Relaxed surfaces of ScMnFe5InSn5 (Cmmm)

Miller indices refer to the conventional cell with roughly a = 5.4 Å, b = 9.3 Å, c = 18.0 Å. A slab's termination, or an adsorbate's site, needn't be the most stable one. Unless it was free, the lattice is the bulk crystal's, which may come from another functional.

A (001) slab with F added as an adsorbate (FFe10In2Mn2Sc2Sn10, net moment 2 μB), relaxed in r2SCAN with the first 19 atoms held:
27
Lattice="5.3624 0 0 2.6812 4.6766 0 0 0 31.3724" pbc="T T F"
Sn 2.681 1.577 6.057
Sn 5.362 3.1 6.057
Sn 0 0 7.72
Mn 2.681 0 8.457
Fe 1.341 2.338 8.459
Fe 4.022 2.338 8.459
Sc 0 0 10.735
Sn 2.681 1.562 10.683
Sn 5.362 3.115 10.683
Fe 2.681 0 12.876
Fe 1.341 2.338 12.874
Fe 4.022 2.338 12.874
Sn 0 0 13.717
In 2.681 1.561 15.198
In 5.362 3.116 15.198
Sn 0 0 16.679
Fe 2.681 0 17.521
Fe 1.341 2.338 17.522
Fe 4.022 2.338 17.522
Sc 0 0 19.633
Sn 2.681 1.555 19.724
Sn 5.362 3.124 19.7
Fe 4.106 2.315 21.911
Fe 6.618 2.314 21.911
Mn 5.362 4.605 21.985
Sn 2.681 4.608 22.684
F 2.681 1.567 23.278
